Relaxed structures from a DFT study of Au on Si's site next to interstitial F in Si (Fd-3m)

They can include metastable forms, forms that only their symmetry keeps from distorting, and reference structures, such as a clean host or a free molecule. Many lattices were held, and may come from another functional. Learned potentials proposed many of the starting structures, and made any amorphous part.

A supercell with the defect (1 Au, 1 F and 63 Si atoms, charge +2), relaxed in r2SCAN:
65
Lattice="10.8884 0 0 0 0 10.8885 0 -10.8885 0" pbc="T T T"
Si 6.126 -10.235 0.689
Si 0.818 -10.07 0.745
Si 3.435 -7.454 0.711
Si 8.847 -7.471 0.678
Si 0.654 -4.762 0.689
Si 6.089 -4.798 0.711
Si 3.416 -2.041 0.677
Si 8.661 -2.229 0.879
Si 4.776 -8.854 2.032
Si 10.173 -8.852 2.031
Si 2.034 -6.112 2.032
Si 2.036 -0.714 2.031
Si 7.476 -6.141 2.052
Si 10.185 -3.473 2.113
Si 4.746 -3.412 2.051
Si 7.417 -0.703 2.113
Si 3.408 -10.202 3.386
Si 8.841 -10.233 3.402
Si 0.687 -7.481 3.386
Si 6.12 -7.499 3.408
Si 3.39 -4.769 3.408
Si 8.814 -4.807 3.447
Si 6.082 -2.075 3.446
Si 0.655 -2.049 3.401
Si 2.067 -8.822 4.727
Si 7.497 -8.854 4.753
Si 4.77 -6.12 4.756
Si 10.21 -6.13 4.768
Si 2.034 -3.392 4.752
Si 7.474 -3.414 4.783
Si 4.76 -0.679 4.768
Si 10.21 -0.679 4.759
Si 0.703 -10.185 6.06
Si 6.14 -10.202 6.12
Si 3.414 -7.474 6.11
Si 8.819 -7.457 6.097
Si 6.118 -4.772 6.138
Si 0.687 -4.748 6.12
Si 3.432 -2.07 6.096
Si 8.848 -2.04 6.11
Si 10.259 -8.775 7.414
Si 2.114 -0.63 7.414
Si 4.796 -8.821 7.459
Si 2.067 -6.092 7.459
Si 7.494 -6.115 7.494
Si 4.773 -3.395 7.493
Si 10.173 -3.393 7.491
Si 7.495 -0.715 7.491
Si 8.783 -10.074 8.712
Si 0.816 -2.106 8.709
Si 3.468 -10.186 8.825
Si 6.139 -7.484 8.841
Si 0.703 -7.42 8.825
Si 3.406 -4.75 8.841
Si 8.839 -4.762 8.871
Si 6.126 -2.05 8.87
Au 0.205 -10.684 9.321
Si 7.494 -8.855 10.243
Si 2.116 -8.772 10.158
Si 4.764 -6.125 10.207
Si 10.208 -6.119 10.207
Si 7.427 -3.461 10.228
Si 2.033 -3.394 10.242
Si 4.769 -0.681 10.207
F 9.617 -1.277 10.867

A supercell with the defect (1 Au, 1 F and 63 Si atoms, charge +2), relaxed in HSE06:
65
Lattice="10.8884 0 0 0 0 10.8885 0 -10.8885 0" pbc="T T T"
Si 6.125 -10.235 0.691
Si 0.823 -10.065 0.749
Si 3.436 -7.453 0.714
Si 8.846 -7.471 0.68
Si 0.654 -4.763 0.691
Si 6.085 -4.803 0.714
Si 3.417 -2.042 0.68
Si 8.661 -2.227 0.871
Si 4.776 -8.855 2.034
Si 10.171 -8.851 2.033
Si 2.033 -6.112 2.034
Si 2.037 -0.716 2.033
Si 7.474 -6.141 2.054
Si 10.185 -3.47 2.111
Si 4.746 -3.414 2.054
Si 7.417 -0.704 2.112
Si 3.406 -10.203 3.389
Si 8.839 -10.234 3.404
Si 0.686 -7.483 3.388
Si 6.119 -7.5 3.411
Si 3.389 -4.771 3.411
Si 8.814 -4.805 3.446
Si 0.655 -2.05 3.403
Si 6.082 -2.075 3.446
Si 2.068 -8.821 4.73
Si 7.496 -8.855 4.754
Si 4.77 -6.119 4.758
Si 10.21 -6.128 4.767
Si 2.034 -3.394 4.754
Si 7.474 -3.414 4.783
Si 4.761 -0.679 4.767
Si 10.21 -0.68 4.759
Si 0.703 -10.186 6.062
Si 6.14 -10.204 6.123
Si 3.415 -7.474 6.113
Si 8.816 -7.455 6.095
Si 6.117 -4.772 6.14
Si 0.685 -4.749 6.123
Si 3.434 -2.073 6.095
Si 8.848 -2.04 6.11
Si 10.259 -8.768 7.408
Si 2.121 -0.63 7.408
Si 4.796 -8.822 7.46
Si 2.067 -6.092 7.46
Si 7.493 -6.115 7.495
Si 4.774 -3.396 7.494
Si 10.171 -3.394 7.491
Si 7.494 -0.717 7.492
Si 8.78 -10.068 8.706
Si 0.822 -2.111 8.704
Si 3.467 -10.187 8.827
Si 6.139 -7.486 8.843
Si 0.701 -7.421 8.827
Si 3.404 -4.75 8.843
Si 8.836 -4.764 8.872
Si 6.125 -2.052 8.872
Au 0.23 -10.66 9.297
Si 7.494 -8.854 10.245
Si 2.122 -8.766 10.159
Si 4.763 -6.126 10.207
Si 10.208 -6.118 10.208
Si 7.422 -3.467 10.231
Si 2.035 -3.394 10.244
Si 4.77 -0.681 10.208
F 9.601 -1.284 10.837

A supercell with the defect (1 Au, 1 F and 63 Si atoms, charge +2), relaxed in PBEsol:
65
Lattice="10.8884 0 0 0 0 10.8885 0 -10.8885 0" pbc="T T T"
Si 6.127 -10.236 0.69
Si 0.809 -10.078 0.735
Si 3.435 -7.454 0.714
Si 8.846 -7.471 0.681
Si 0.653 -4.762 0.69
Si 6.083 -4.805 0.717
Si 3.415 -2.042 0.681
Si 8.661 -2.226 0.867
Si 4.777 -8.856 2.033
Si 10.172 -8.855 2.032
Si 2.032 -6.112 2.032
Si 2.033 -0.715 2.032
Si 7.474 -6.143 2.055
Si 10.187 -3.468 2.11
Si 4.744 -3.414 2.054
Si 7.419 -0.702 2.112
Si 3.406 -10.203 3.385
Si 8.841 -10.235 3.405
Si 0.686 -7.484 3.384
Si 6.119 -7.502 3.412
Si 3.388 -4.771 3.412
Si 8.812 -4.804 3.445
Si 6.083 -2.079 3.446
Si 0.655 -2.049 3.404
Si 2.069 -8.82 4.727
Si 7.498 -8.857 4.755
Si 4.77 -6.12 4.758
Si 10.211 -6.128 4.767
Si 2.032 -3.392 4.755
Si 7.474 -3.415 4.785
Si 4.761 -0.678 4.767
Si 10.21 -0.68 4.763
Si 0.705 -10.184 6.061
Si 6.143 -10.205 6.124
Si 3.414 -7.474 6.112
Si 8.817 -7.456 6.096
Si 6.117 -4.773 6.141
Si 0.684 -4.746 6.124
Si 3.434 -2.072 6.095
Si 8.847 -2.04 6.113
Si 10.261 -8.773 7.414
Si 2.116 -0.628 7.414
Si 4.798 -8.821 7.458
Si 2.067 -6.09 7.459
Si 7.494 -6.116 7.496
Si 4.773 -3.394 7.495
Si 10.171 -3.392 7.497
Si 7.497 -0.716 7.498
Si 8.796 -10.081 8.721
Si 0.809 -2.095 8.718
Si 3.469 -10.185 8.826
Si 6.142 -7.488 8.843
Si 0.704 -7.42 8.826
Si 3.403 -4.747 8.844
Si 8.837 -4.764 8.874
Si 6.124 -2.052 8.874
Au 0.243 -10.648 9.288
Si 7.497 -8.858 10.246
Si 2.117 -8.771 10.159
Si 4.762 -6.128 10.205
Si 10.207 -6.121 10.209
Si 7.419 -3.47 10.23
Si 2.031 -3.392 10.244
Si 4.768 -0.682 10.209
F 9.605 -1.279 10.809

A supercell with the defect (1 Au, 1 F and 63 Si atoms, charge +2), relaxed in RPBE:
65
Lattice="10.8884 0 0 0 0 10.8885 0 -10.8885 0" pbc="T T T"
Si 6.126 -10.236 0.691
Si 3.438 -7.45 0.715
Si 8.847 -7.472 0.68
Si 0.653 -4.762 0.69
Si 6.084 -4.805 0.716
Si 3.416 -2.041 0.68
Si 0.826 -10.061 0.752
Si 8.652 -2.236 0.879
Si 4.776 -8.856 2.033
Si 10.171 -8.853 2.035
Si 2.032 -6.112 2.033
Si 2.036 -0.716 2.036
Si 7.474 -6.144 2.054
Si 10.186 -3.473 2.114
Si 4.744 -3.414 2.054
Si 7.414 -0.703 2.115
Si 3.407 -10.204 3.387
Si 8.84 -10.235 3.404
Si 0.685 -7.483 3.386
Si 6.118 -7.501 3.411
Si 3.388 -4.771 3.411
Si 8.811 -4.807 3.448
Si 6.081 -2.078 3.448
Si 0.654 -2.049 3.403
Si 2.068 -8.821 4.728
Si 7.496 -8.856 4.754
Si 4.769 -6.12 4.758
Si 10.212 -6.127 4.767
Si 2.032 -3.392 4.754
Si 7.474 -3.415 4.786
Si 4.761 -0.677 4.767
Si 10.209 -0.68 4.761
Si 0.704 -10.185 6.06
Si 6.141 -10.204 6.123
Si 3.414 -7.474 6.112
Si 8.816 -7.453 6.092
Si 6.116 -4.773 6.141
Si 0.685 -4.747 6.123
Si 3.436 -2.073 6.092
Si 8.848 -2.04 6.112
Si 10.258 -8.766 7.407
Si 2.123 -0.631 7.406
Si 4.798 -8.821 7.459
Si 2.067 -6.091 7.46
Si 7.494 -6.116 7.496
Si 4.773 -3.395 7.495
Si 10.171 -3.396 7.493
Si 7.493 -0.717 7.494
Si 8.778 -10.064 8.703
Si 0.826 -2.112 8.701
Si 3.47 -10.186 8.826
Si 6.141 -7.486 8.844
Si 0.703 -7.419 8.826
Si 3.404 -4.749 8.844
Si 8.837 -4.764 8.873
Si 6.125 -2.052 8.873
Au 0.233 -10.657 9.295
Si 7.493 -8.856 10.245
Si 2.124 -8.765 10.16
Si 4.763 -6.126 10.205
Si 10.207 -6.12 10.208
Si 7.418 -3.471 10.229
Si 2.034 -3.396 10.244
Si 4.769 -0.681 10.209
F 9.605 -1.279 10.831
